Relaxed structures: P-421m AgYTe2(001) on C2/c LaNbO4(110)

2 cells of AgYTe2(001) on 3 of LaNbO4(110), with [010] along [1-12]; the film is strained by +1.6% and −3.8% in the plane and +1.5% along its normal. The learned potential PET-MAD placed the film on the substrate, for up to three pairs of terminations. DFT then relaxed up to 6 Å on each side of the interface, with the rest of the substrate held and the rest of the film rigid, and the same atoms of each slab alone.

The interface (20 Ag, 24 La, 24 Nb, 96 O, 40 Te and 20 Y atoms), relaxed in r2SCAN+rVV10:
224
Lattice="2.8004 6.3679 0 -12.7774 6.3679 0 0 0 56" pbc="T T F"
O -8.675 6.423 6.53
O -3.482 6.423 6.53
O 1.711 6.423 6.53
La -5.044 4.524 6.854
La 0.149 4.524 6.854
La -7.436 10.892 6.854
O -4.203 2.34 7.166
O 0.99 2.34 7.166
O -6.595 8.708 7.166
O -1.544 2.993 7.457
O -9.129 9.361 7.457
O -3.937 9.361 7.457
Nb -0.122 0.952 7.794
Nb -7.707 7.32 7.794
Nb -2.514 7.32 7.794
O -11.562 5.997 8.109
O -6.369 5.997 8.109
O -1.177 5.997 8.109
O -9.057 4.521 8.764
O -3.864 4.521 8.764
O 1.329 4.521 8.764
Nb -2.648 3.083 8.977
Nb -10.233 9.451 8.977
Nb -5.04 9.451 8.977
O -1.185 1.132 9.381
O -8.77 7.5 9.381
O -3.577 7.5 9.381
O -11.301 8.195 9.93
O -6.108 8.195 9.93
O -0.916 8.195 9.93
O -6.66 3.812 10.206
O -1.468 3.812 10.206
O -9.053 10.18 10.206
La -10.47 5.913 10.329
La -5.277 5.913 10.329
La -0.085 5.913 10.329
La -0.277 2.206 11.606
La -7.862 8.574 11.606
La -2.67 8.574 11.606
O -4.051 4.269 11.683
O 1.142 4.269 11.683
O -6.443 10.637 11.683
O -12.124 6.265 12.113
O -6.932 6.265 12.113
O -1.739 6.265 12.113
O -9.528 6.932 12.436
O -4.335 6.932 12.436
O 0.857 6.932 12.436
Nb -8.066 4.959 12.937
Nb -2.874 4.959 12.937
Nb -10.459 11.327 12.937
O -6.889 3.548 13.175
O -1.697 3.548 13.175
O -9.282 9.916 13.175
O -4.255 2.141 13.732
O 0.938 2.141 13.732
O -6.647 8.509 13.732
Nb -10.663 7.098 13.97
Nb -5.47 7.098 13.97
Nb -0.277 7.098 13.97
O -9.201 5.125 14.472
O -4.008 5.125 14.472
O 1.184 5.125 14.472
O -6.605 5.792 14.794
O -1.412 5.792 14.794
O -8.997 12.16 14.794
O -1.901 1.42 15.224
O -9.486 7.788 15.224
O -4.293 7.788 15.224
La -5.674 3.483 15.301
La -0.482 3.483 15.301
La -8.066 9.851 15.301
La -8.271 6.163 16.596
La -3.078 6.162 16.596
La 2.115 6.162 16.596
O 0.734 1.858 16.673
O -6.851 8.226 16.673
O -1.658 8.226 16.673
O -7.34 3.853 17.103
O -2.147 3.853 17.103
O -9.732 10.221 17.103
O -4.744 4.52 17.425
O 0.449 4.52 17.425
O -7.136 10.888 17.425
Nb -3.282 2.548 17.926
Nb -10.867 8.916 17.926
Nb -5.674 8.916 17.926
O -2.105 1.137 18.165
O -9.69 7.505 18.165
O -4.497 7.505 18.165
O -7.055 6.097 18.722
O -1.863 6.097 18.722
O -9.447 12.465 18.722
Nb -5.878 4.686 18.96
Nb -0.686 4.686 18.96
Nb -8.271 11.054 18.96
O -4.417 2.714 19.461
O 0.776 2.714 19.461
O -6.809 9.082 19.461
O -1.82 3.381 19.783
O -9.405 9.749 19.783
O -4.213 9.749 19.783
O -9.894 5.376 20.214
O -4.702 5.376 20.214
O 0.491 5.376 20.214
La -0.894 1.083 20.314
La -8.477 7.438 20.306
La -3.28 7.438 20.301
La -5.875 10.105 21.546
La -3.474 3.73 21.582
La -11.059 10.142 21.59
O -7.315 5.821 21.724
O -2.119 5.798 21.724
O -2.699 1.415 21.906
O -10.326 7.818 21.908
O -5.083 7.793 21.9
O -9.801 12.266 21.87
O -7.631 8.567 22.447
O -2.385 8.531 22.478
O -0.031 2.255 22.632
Nb -6.075 6.55 22.921
Nb -0.925 6.556 22.931
Nb -11.288 6.633 23.002
O -10.217 5.101 23.1
O -4.929 5.065 23.139
O 0.206 5.057 23.221
O -4.749 9.978 23.734
O -9.967 9.995 23.833
O -2.306 3.651 23.906
Nb -8.59 8.66 24.086
Nb -3.417 8.661 24.084
Nb -1.002 2.351 24.237
O -7.24 6.742 24.408
O -2.058 6.747 24.435
O -12.405 6.858 24.575
O -9.799 7.27 24.6
O -4.621 7.278 24.588
O 0.613 7.338 24.58
La -8.88 5.086 24.975
La 1.605 5.208 25.037
La -3.745 5.13 25.114
O -7.585 9.501 25.33
O -5.322 3.225 25.377
O -0.168 3.173 25.835
Te -3.002 2.036 27.753
Te -3.888 7.108 27.928
Te -10.062 10.354 27.916
Y -0.153 2.956 27.965
Te -9.08 5.296 28.19
Y -6.444 6.23 29.01
Ag 1.248 6.253 29.035
Ag -3.326 4.534 29.184
Ag -9.659 7.867 29.353
Ag -5.024 9.347 29.417
Y -1.843 7.643 30.133
Y -8.395 11.124 30.256
Te -0.805 4.852 30.461
Te -12.221 7.539 30.519
Te -5.671 4.112 30.852
Te -7.25 8.308 30.87
Te -2.865 2.014 32.634
Te -3.725 7.124 32.64
Te -9.28 5.283 32.66
Te -10.155 10.365 32.661
Y -0.118 3.012 33.09
Y -6.507 6.196 33.09
Ag -3.315 4.607 33.986
Ag 1.283 6.199 33.979
Ag -9.703 7.791 33.986
Ag -5.106 9.383 33.979
Y -1.911 7.789 34.962
Y -8.3 10.973 34.962
Te -5.778 4.263 35.359
Te -0.847 4.943 35.355
Te -12.167 7.447 35.359
Te -7.236 8.127 35.355
Te -2.875 2.059 37.353
Te -9.263 5.244 37.353
Te -3.752 7.153 37.352
Te -10.141 10.337 37.352
Y -0.118 3.012 37.795
Y -6.507 6.196 37.795
Ag -3.315 4.607 38.69
Ag 1.283 6.199 38.683
Ag -9.703 7.791 38.69
Ag -5.106 9.383 38.683
Y -1.911 7.789 39.667
Y -8.3 10.973 39.667
Te -5.778 4.263 40.064
Te -0.847 4.943 40.06
Te -12.167 7.447 40.064
Te -7.236 8.127 40.06
Te -2.875 2.059 42.058
Te -9.263 5.244 42.058
Te -3.752 7.153 42.057
Te -10.141 10.337 42.057
Y -0.118 3.012 42.499
Y -6.507 6.196 42.499
Ag -3.315 4.607 43.395
Ag 1.283 6.199 43.388
Ag -9.703 7.791 43.395
Ag -5.106 9.383 43.388
Y -1.911 7.789 44.371
Y -8.3 10.973 44.371
Te -5.778 4.263 44.768
Te -0.847 4.943 44.764
Te -12.167 7.447 44.768
Te -7.236 8.127 44.764
Te -2.788 2.087 46.648
Te -9.177 5.271 46.648
Te -3.835 7.129 46.649
Te -10.224 10.313 46.649
Y -0.116 3.013 47.367
Y -6.505 6.197 47.367
Ag -3.306 4.606 48.09
Ag 1.286 6.205 48.128
Ag -9.695 7.79 48.09
Ag -5.102 9.389 48.128
Y -1.911 7.791 48.71
Y -8.299 10.975 48.71
Te -5.706 4.131 49.522
Te -0.904 5.085 49.524
Te -12.095 7.315 49.522
Te -7.293 8.269 49.524

The strained slab of P-421m AgYTe2(001) alone (20 Ag, 40 Te and 20 Y atoms), relaxed in r2SCAN+rVV10:
80
Lattice="2.8004 6.3679 0 -12.7774 6.3679 0 0 0 35.84" pbc="T T F"
Te -2.748 2.115 7.066
Te -9.136 5.299 7.066
Te -3.898 7.14 7.066
Te -10.287 10.324 7.066
Y -0.129 3.036 8.057
Y -6.518 6.22 8.057
Ag -3.32 4.627 8.451
Ag 1.274 6.221 8.479
Ag -9.709 7.811 8.451
Ag -5.114 9.405 8.479
Y -1.923 7.812 9.273
Y -8.312 10.995 9.273
Te -5.746 4.186 10
Te -0.899 5.07 10
Te -12.134 7.371 10
Te -7.287 8.254 10
Te -2.9 2.078 11.846
Te -9.289 5.262 11.846
Te -3.747 7.18 11.847
Te -10.136 10.364 11.847
Y -0.129 3.036 12.309
Y -6.518 6.22 12.309
Ag -3.325 4.631 13.204
Ag 1.272 6.223 13.197
Ag -9.714 7.815 13.204
Ag -5.117 9.407 13.197
Y -1.922 7.812 14.181
Y -8.311 10.996 14.181
Te -5.789 4.287 14.577
Te -0.858 4.967 14.573
Te -12.178 7.471 14.577
Te -7.247 8.151 14.573
Te -2.886 2.083 16.572
Te -9.274 5.267 16.572
Te -3.763 7.177 16.571
Te -10.152 10.361 16.571
Y -0.129 3.036 17.013
Y -6.518 6.22 17.013
Ag -3.325 4.631 17.909
Ag 1.272 6.223 17.902
Ag -9.714 7.815 17.909
Ag -5.117 9.407 17.902
Y -1.922 7.812 18.885
Y -8.311 10.996 18.885
Te -5.789 4.287 19.282
Te -0.858 4.967 19.278
Te -12.178 7.471 19.282
Te -7.247 8.151 19.278
Te -2.886 2.083 21.276
Te -9.274 5.267 21.276
Te -3.763 7.177 21.276
Te -10.152 10.361 21.276
Y -0.129 3.036 21.718
Y -6.518 6.22 21.718
Ag -3.325 4.631 22.613
Ag 1.272 6.223 22.606
Ag -9.714 7.815 22.613
Ag -5.117 9.407 22.606
Y -1.922 7.812 23.59
Y -8.311 10.996 23.59
Te -5.789 4.287 23.987
Te -0.858 4.967 23.983
Te -12.178 7.471 23.987
Te -7.247 8.151 23.983
Te -2.799 2.111 25.866
Te -9.188 5.295 25.866
Te -3.846 7.153 25.867
Te -10.234 10.336 25.867
Y -0.127 3.037 26.585
Y -6.516 6.221 26.585
Ag -3.317 4.63 27.308
Ag 1.276 6.229 27.347
Ag -9.706 7.814 27.308
Ag -5.113 9.413 27.347
Y -1.921 7.815 27.928
Y -8.31 10.999 27.928
Te -5.717 4.155 28.741
Te -0.915 5.109 28.743
Te -12.106 7.339 28.741
Te -7.303 8.293 28.743
